Relaxed surfaces of K12Ga5Ge7H41 (Pm)

Miller indices refer to the conventional cell with roughly a = 8.9 Å, b = 5.5 Å, c = 21.0 Å, beta = 90.0°. A slab's termination, or an adsorbate's site, needn't be the most stable one. Unless it was free, the lattice is the bulk crystal's, which may come from another functional.

A (001) slab (5 Ga, 7 Ge, 41 H and 12 K atoms), relaxed in r2SCAN with the first 38 atoms held:
65
Lattice="5.482 0 0 0 8.8924 0 0 0 35.8517" pbc="T T F"
H 1.466 5.125 12.093
H 4.016 5.125 12.093
H 1.59 0.662 13.01
H 3.892 0.662 13.01
Ga 2.741 4.998 13.042
K 0 7.169 13.258
H 2.741 3.587 13.736
H 2.741 6.213 14.052
H 0 2.73 14.859
K 2.741 1.606 15.535
Ge 0 4.193 15.507
H 1.278 8.165 15.604
H 4.204 8.165 15.604
H 1.151 3.779 16.549
H 4.331 3.779 16.549
Ga 0 8.296 16.546
K 2.741 6.145 16.842
H 0 0.809 17.25
H 0 7.074 17.554
H 2.741 1.757 18.341
Ge 2.741 0.283 18.969
K 0 2.803 19.038
H 1.592 5.072 19.218
H 3.89 5.072 19.218
H 1.589 0.681 20.012
H 3.893 0.681 20.012
Ge 2.741 4.713 20.288
K 0 7.168 20.265
H 2.741 6.205 20.854
H 0 2.769 21.861
K 2.741 1.736 22.476
Ge 0 4.231 22.505
H 1.277 8.242 22.572
H 4.205 8.242 22.572
Ga 0 8.371 23.522
H 1.152 3.827 23.551
H 4.33 3.827 23.551
K 2.741 6.192 23.763
H 0 2.632 7.837
Ge 0 4.121 8.428
H 1.3 8.226 8.52
H 4.182 8.226 8.52
K 2.741 1.595 8.635
Ga 0 8.296 9.425
H 1.137 3.712 9.501
H 4.345 3.712 9.501
K 2.741 6.153 9.688
H 0 0.769 10.231
H 0 7.053 10.418
H 2.741 1.691 11.328
Ge 2.741 0.229 11.978
K 0 2.796 11.981
H 0 0.859 24.269
H 0 7.123 24.5
H 2.741 1.787 25.294
Ge 2.741 0.34 25.968
K 0 2.895 26.034
H 1.468 5.259 26.242
H 4.014 5.259 26.242
H 1.589 0.76 26.998
H 3.893 0.76 26.998
K 0 7.408 27.124
Ga 2.741 5.144 27.204
H 2.741 3.762 27.939
H 2.741 6.405 28.166

A (210) slab (15 Ga, 21 Ge, 123 H and 36 K atoms), relaxed in r2SCAN with the first 70 atoms held:
195
Lattice="14.1169 0 0 0.0436 21.0875 0 0 0 25.5178" pbc="T T F"
H 4.768 2.896 10.794
H 4.813 9.875 10.831
H 4.812 16.947 10.813
H 8.69 20.47 11.233
H 8.694 13.413 11.256
H 10.473 4.865 11.649
H 10.652 11.766 11.649
H 10.649 18.828 11.629
H 3.453 5.66 11.688
H 3.481 12.677 11.707
H 3.483 19.745 11.691
Ge 2.307 4.617 12.107
Ge 9.355 5.936 12.091
Ge 2.317 11.642 12.102
Ge 2.319 18.712 12.086
H 12.971 3.203 12.205
H 13.016 10.17 12.242
H 13.016 17.241 12.225
H 5.978 0.508 12.292
H 0.534 1.253 12.252
K 6.023 4.687 12.337
K 13.031 5.914 12.271
H 6.002 7.51 12.304
H 0.582 8.221 12.295
K 13.078 12.939 12.311
H 6.014 14.517 12.3
H 0.584 15.294 12.281
Ga 9.579 19.778 12.331
K 13.075 19.995 12.29
H 7.532 2.198 12.376
H 7.563 9.2 12.396
K 6.067 11.695 12.374
Ga 9.581 12.714 12.352
H 7.556 16.219 12.37
K 6.07 18.751 12.358
K 3.14 1.187 13.143
H 8.689 4.869 13.096
H 1.664 5.664 13.139
H 1.695 19.749 13.142
Ga 13.741 2.197 13.157
K 10.257 2.494 13.212
H 10.295 6.506 13.248
K 3.222 8.127 13.226
Ga 13.788 9.173 13.197
K 10.287 9.414 13.231
H 3.231 10.973 13.23
H 1.693 12.68 13.156
K 3.181 15.217 13.158
Ga 13.788 16.244 13.178
K 10.29 16.477 13.217
H 3.234 18.043 13.215
H 8.668 18.832 13.235
H 3.236 3.992 13.253
H 8.67 11.77 13.257
H 10.349 13.723 13.296
H 10.344 20.791 13.272
Ge 6.899 1.159 13.426
Ge 6.923 8.158 13.437
Ge 6.93 15.186 13.428
H 5.744 2.202 13.826
H 5.774 9.204 13.847
H 5.768 16.223 13.82
H 12.666 1.257 13.862
H 12.716 8.226 13.904
H 12.719 15.298 13.888
H 0.51 2.904 14.247
H 0.555 9.883 14.285
H 0.555 16.956 14.266
H 4.436 13.421 14.71
H 4.432 20.479 14.686
H 12.769 13.116 7.627
H 12.757 20.185 7.595
H 0.808 11.651 8.047
H 0.803 18.73 8.014
H 0.753 4.865 8.205
H 7.822 5.785 8.325
H 7.836 12.813 8.337
H 7.835 19.879 8.318
Ge 6.682 4.703 8.645
Ge 13.718 5.933 8.556
Ge 6.665 11.757 8.639
Ge 6.67 18.817 8.622
Ga 13.854 19.743 8.625
Ga 13.859 12.663 8.659
H 10.092 0.753 8.803
H 4.81 1.161 8.83
H 3.065 3.094 8.779
H 10.139 7.721 8.812
H 3.113 10.069 8.811
H 10.124 14.741 8.818
H 3.103 17.14 8.802
H 11.703 2.407 8.931
K 10.366 4.913 8.941
H 4.867 8.142 8.876
K 3.311 12.74 8.934
H 4.85 15.21 8.852
H 11.698 16.433 8.919
K 3.307 19.798 8.912
K 3.305 5.739 8.962
H 11.739 9.389 8.957
K 10.397 11.919 8.996
K 10.397 18.989 8.978
H 0.557 20.955 9.248
H 0.566 13.869 9.291
K 7.371 1.224 9.733
Ga 3.901 2.125 9.705
H 13.117 4.936 9.676
H 0.542 6.606 9.674
Ga 3.95 9.11 9.742
H 7.595 10.996 9.711
K 7.408 15.257 9.737
Ga 3.942 16.176 9.727
H 7.606 18.068 9.7
K 0.386 2.535 9.775
H 7.619 4.018 9.764
H 6.06 5.671 9.774
K 7.455 8.164 9.83
K 0.395 9.433 9.786
H 13.129 11.878 9.849
H 6.095 12.708 9.814
K 0.398 16.526 9.777
H 13.129 18.958 9.819
H 6.092 19.767 9.793
Ge 11.089 1.309 9.916
Ge 11.115 8.291 9.934
Ge 11.112 15.336 9.919
H 2.844 1.183 10.451
H 9.978 2.333 10.456
H 2.892 8.163 10.488
H 9.992 9.31 10.463
H 2.888 15.231 10.477
H 9.98 16.339 10.453
H 6.367 18.778 15.037
H 6.273 4.77 15.07
H 13.392 5.792 15.059
H 6.368 11.715 15.058
H 13.379 12.816 15.077
H 13.395 19.876 15.064
Ge 12.272 4.79 15.614
Ge 5.182 5.817 15.617
Ge 12.25 11.815 15.619
Ge 12.264 18.874 15.601
H 10.266 1.339 15.677
H 3.166 2.21 15.743
K 8.868 5.947 15.694
H 10.241 8.36 15.686
K 8.844 13.007 15.746
H 10.245 15.427 15.693
H 3.167 16.245 15.725
K 8.858 20.056 15.725
H 1.635 0.527 15.782
K 1.842 4.731 15.791
H 3.153 9.204 15.771
K 1.844 11.742 15.793
Ga 5.308 12.658 15.801
H 1.645 14.554 15.806
K 1.853 18.797 15.774
Ga 5.31 19.726 15.779
H 1.637 7.507 15.854
H 8.671 3.319 16.047
H 8.676 10.344 16.241
H 8.685 17.416 16.23
K 12.961 1.42 16.514
K 12.972 15.467 16.536
K 5.939 2.284 16.605
H 4.537 4.716 16.584
H 11.674 5.896 16.597
K 12.976 8.425 16.557
K 5.923 9.186 16.598
H 11.662 12.918 16.612
K 5.94 16.297 16.592
H 11.687 19.967 16.61
H 13.266 4.223 16.726
H 6.178 6.333 16.745
H 13.24 11.231 16.724
H 4.403 11.691 16.679
H 6.14 13.633 16.723
H 13.256 18.271 16.693
H 4.409 18.759 16.662
H 6.146 20.7 16.696
Ga 9.496 2.183 16.798
Ge 2.562 1.244 16.889
Ge 2.579 8.243 16.933
Ga 9.496 9.139 16.874
Ge 2.577 15.296 16.891
Ga 9.512 16.221 16.876
H 1.403 2.311 17.195
H 1.417 16.363 17.19
H 1.417 9.306 17.256
H 8.425 1.201 17.448
H 8.426 8.116 17.464
H 8.449 15.213 17.497
H 10.541 2.733 17.828
H 10.575 9.583 17.921
H 10.601 16.688 17.903

A (100) slab (10 Ga, 14 Ge, 82 H and 24 K atoms), relaxed in r2SCAN with the first 74 atoms held:
130
Lattice="5.482 0 0 0 21.0876 0 0 0 33.9522" pbc="T T F"
Ge 2.741 15.161 12.232
Ga 2.741 1.319 12.541
Ga 2.741 8.382 12.568
H 1.592 16.23 12.595
H 3.89 16.23 12.595
H 1.466 2.267 12.672
H 4.016 2.267 12.672
H 1.465 9.329 12.699
H 4.017 9.329 12.699
K 2.741 4.619 13.682
K 2.741 11.681 13.7
H 2.741 14.59 13.722
K 2.741 18.602 13.675
H 2.741 0.304 13.752
H 2.741 7.372 13.784
H 0 3.848 14.628
H 0 17.887 14.602
K 0 1.095 14.712
K 0 8.151 14.739
H 0 10.92 14.65
K 0 15.176 14.688
H 1.276 5.792 15.735
H 4.206 5.792 15.735
H 1.278 19.834 15.699
H 4.204 19.834 15.699
H 1.277 12.865 15.754
H 4.205 12.865 15.754
Ga 0 18.891 15.828
Ga 0 4.845 15.855
Ga 0 11.915 15.879
Ge 2.741 2.371 16.672
Ge 2.741 9.441 16.692
Ge 2.741 16.465 16.699
H 1.59 1.336 17.098
H 3.892 1.336 17.098
H 1.59 8.404 17.117
H 3.892 8.404 17.117
H 1.589 15.421 17.094
H 3.893 15.421 17.094
H 0 18.182 17.231
H 0 4.131 17.256
H 0 11.203 17.28
K 2.741 19.894 18.033
H 2.741 3.038 18.126
K 2.741 5.864 18.052
H 2.741 10.108 18.145
K 2.741 12.954 18.14
H 2.741 17.088 18.175
K 0 2.324 19.246
H 0 6.558 19.171
H 0 13.565 19.176
K 0 16.388 19.219
H 0 20.567 19.16
K 0 9.38 19.266
H 2.741 0.6 20.02
H 2.741 7.657 20.05
H 1.151 4.853 20.195
H 4.331 4.853 20.195
H 1.152 11.872 20.229
H 4.33 11.872 20.229
H 1.151 18.874 20.203
H 4.331 18.874 20.203
Ge 0 5.887 20.624
Ge 0 12.916 20.635
Ge 0 19.914 20.621
Ge 2.741 15.132 21.125
Ga 2.741 1.289 21.434
Ga 2.741 8.353 21.461
H 1.592 16.201 21.487
H 3.89 16.201 21.487
H 1.466 2.238 21.564
H 4.016 2.238 21.564
H 1.465 9.299 21.591
H 4.017 9.299 21.591
H 1.592 15.851 8.145
H 3.89 15.851 8.145
H 1.593 1.804 8.166
H 3.889 1.804 8.166
Ge 2.741 2.913 8.207
H 1.595 8.867 8.208
H 3.887 8.867 8.208
Ge 2.741 9.98 8.245
Ge 2.741 16.951 8.245
K 2.741 6.279 9.011
K 2.741 20.318 8.99
K 2.741 13.327 9.206
H 2.741 2.89 9.816
H 2.741 9.959 9.856
H 2.741 16.84 9.851
H 0 6.68 10.177
H 0 13.673 10.216
H 0 20.689 10.164
K 0 2.439 10.379
K 0 9.487 10.404
K 0 16.498 10.351
H 1.157 4.947 11.146
H 4.325 4.947 11.146
H 2.741 0.576 11.165
H 2.741 7.629 11.197
H 1.156 11.962 11.234
H 4.326 11.962 11.234
H 1.157 18.972 11.162
H 4.325 18.972 11.162
Ge 0 5.957 11.61
Ge 0 19.99 11.61
Ge 0 12.988 11.666
K 2.741 4.635 22.483
K 2.741 11.711 22.481
K 2.741 18.605 22.451
H 2.741 14.579 22.629
H 2.741 0.297 22.672
H 2.741 7.367 22.704
H 0 3.76 23.139
H 0 17.776 23.066
H 0 10.806 23.182
K 0 0.871 23.666
K 0 7.929 23.688
K 0 14.969 23.656
Ga 0 18.479 24.518
Ga 0 4.466 24.583
H 1.275 5.409 24.627
H 4.207 5.409 24.627
Ga 0 11.563 24.599
H 1.272 12.514 24.602
H 4.21 12.514 24.602
H 1.277 19.416 24.569
H 4.206 19.416 24.569
H 0 17.329 25.586
H 0 3.331 25.667
H 0 10.483 25.733

A (110) slab (15 Ga, 21 Ge, 123 H and 36 K atoms), relaxed in r2SCAN with the first 95 atoms held:
195
Lattice="10.4464 0 0 0.0589 21.0875 0 0 0 30.8318" pbc="T T F"
H 8.03 4.864 12.043
H 5.201 0.506 12.178
K 5.263 4.685 12.209
H 5.234 7.508 12.186
K 5.322 11.692 12.233
H 8.071 11.766 12.206
H 5.25 14.514 12.184
K 5.325 18.749 12.223
H 8.068 18.828 12.192
H 2.623 5.66 12.447
H 2.665 19.745 12.449
H 2.661 12.676 12.459
Ge 6.446 1.155 12.944
Ge 6.488 15.182 12.946
Ge 6.478 8.154 12.952
Ge 1.68 4.617 13.22
Ge 1.693 11.642 13.216
Ge 1.696 18.712 13.206
H 5.489 2.199 13.705
H 5.531 9.2 13.719
H 5.522 16.219 13.7
K 2.805 1.185 13.92
H 0.051 1.254 13.941
K 2.861 15.216 13.93
H 2.934 3.991 13.994
K 2.916 8.126 13.976
H 0.117 8.222 13.97
H 2.928 10.971 13.979
H 0.119 15.295 13.961
H 2.931 18.041 13.968
H 1.414 5.663 14.407
H 1.454 12.68 14.418
H 1.457 19.748 14.409
H 8.898 3.205 14.452
K 8.979 5.916 14.497
H 8.959 10.172 14.478
K 9.042 12.941 14.524
H 8.959 17.243 14.466
K 9.038 19.996 14.51
H 6.533 11.77 14.701
H 6.53 18.832 14.687
H 6.359 4.869 14.754
H 4.557 13.418 14.978
H 4.551 20.475 14.962
Ga 9.939 2.198 15.096
Ga 10.002 9.174 15.123
Ga 10.001 16.244 15.11
Ge 5.45 5.94 15.542
Ga 5.755 12.718 15.718
Ga 5.752 19.782 15.704
H 0.689 2.904 15.832
H 0.75 16.955 15.845
H 0.75 9.883 15.858
H 9.156 1.257 16.116
H 9.223 8.226 16.144
H 9.227 15.299 16.133
K 6.669 2.496 16.299
H 6.72 6.508 16.324
K 6.709 9.417 16.312
K 6.713 16.479 16.303
H 6.786 20.794 16.34
H 3.82 2.203 16.412
H 3.862 9.205 16.425
H 6.792 13.726 16.356
H 3.853 16.224 16.407
H 5.153 4.872 16.71
H 2.324 0.514 16.844
K 2.386 4.693 16.875
H 2.357 7.516 16.852
K 2.445 11.7 16.9
H 5.194 11.774 16.873
H 2.373 14.523 16.85
K 2.448 18.757 16.889
H 5.191 18.836 16.858
H 10.192 5.668 17.113
H 10.231 12.684 17.126
H 10.234 19.753 17.115
Ge 3.57 1.163 17.611
Ge 3.601 8.162 17.618
Ge 3.611 15.19 17.612
Ge 9.249 4.625 17.886
Ge 9.263 11.65 17.883
Ge 9.266 18.72 17.872
H 2.612 2.207 18.371
H 2.654 9.208 18.385
H 2.645 16.227 18.367
K 10.375 1.193 18.586
H 7.621 1.262 18.607
K 0.039 8.134 18.642
H 7.686 8.23 18.637
H 0.051 10.979 18.645
K 10.43 15.224 18.596
H 7.689 15.303 18.627
H 0.054 18.049 18.635
H 0.057 3.999 18.661
H 5.622 5.746 8.063
H 5.635 12.779 8.074
H 5.626 19.834 8.059
Ge 4.611 4.662 8.634
Ge 4.624 11.694 8.649
Ge 4.618 18.747 8.634
H 2.67 1.009 9.181
H 2.784 8 9.225
H 2.737 15.048 9.202
K 5.384 1.148 9.387
K 5.532 8.115 9.442
K 5.441 15.19 9.398
H 5.769 3.946 9.493
H 5.786 10.964 9.486
H 5.781 18.021 9.474
H 1.063 2.96 9.8
H 1.142 9.934 9.814
H 1.118 16.99 9.813
K 1.504 5.586 9.898
H 4.26 5.608 9.902
K 1.553 12.582 9.892
H 4.3 12.64 9.928
K 1.543 19.634 9.877
H 4.289 19.69 9.913
H 9.349 11.775 9.982
H 9.34 18.836 9.965
H 9.216 4.878 10.065
Ga 2.177 1.977 10.339
Ga 2.256 8.963 10.37
H 7.484 13.579 10.398
Ga 2.237 16.018 10.355
H 7.465 20.628 10.383
Ge 8.368 5.954 10.896
H 3.409 2.736 10.979
H 3.461 9.725 11.05
Ga 8.632 12.719 11.041
H 3.463 16.785 10.997
Ga 8.623 19.781 11.023
H 1.496 1.064 11.457
H 1.55 8.033 11.466
H 1.563 15.101 11.475
H 6.693 2.193 11.742
K 9.508 2.49 11.701
H 9.673 6.425 11.71
K 9.551 9.416 11.712
H 9.738 13.662 11.692
H 6.725 16.214 11.738
K 9.547 16.472 11.706
H 9.725 20.732 11.668
H 6.735 9.196 11.757
H 5.948 3.156 19.096
H 8.988 5.669 19.078
K 6.149 5.91 19.064
H 9.029 12.684 19.09
K 6.203 12.956 19.118
H 6.019 17.2 19.13
H 9.03 19.754 19.079
K 6.197 20.009 19.105
H 6.02 10.129 19.155
H 3.63 4.685 19.359
H 3.753 11.594 19.364
H 3.746 18.66 19.354
Ga 7.054 2.218 19.766
Ga 7.12 9.178 19.804
H 1.838 13.264 19.829
Ga 7.125 16.261 19.788
H 1.824 20.322 19.807
Ge 2.774 5.734 20.225
H 8.189 3.089 20.416
H 8.271 17.125 20.428
H 8.264 10.024 20.47
Ga 3.071 12.512 20.478
Ga 3.062 19.586 20.462
H 6.325 1.286 20.825
H 6.385 8.221 20.843
H 0.96 2.171 20.908
K 3.712 2.167 20.932
H 4.084 6.279 20.944
K 3.749 9.073 20.932
H 1.005 9.153 20.944
H 6.407 15.322 20.85
K 3.757 16.144 20.934
H 1.013 16.188 20.901
H 4.181 13.497 21.015
H 4.167 20.579 20.991
H 9.928 0.492 21.343
H 9.969 14.518 21.347
H 2.518 4.647 21.371
K 10.221 4.686 21.448
H 9.952 7.492 21.388
K 10.313 11.684 21.434
K 10.312 18.741 21.415
H 2.575 11.544 21.633
H 2.57 18.62 21.623
Ge 0.642 1.218 22.184
Ge 0.695 8.193 22.212
Ge 0.683 15.251 22.184
H 10.073 2.296 22.767
H 10.156 9.282 22.828
H 10.119 16.34 22.751
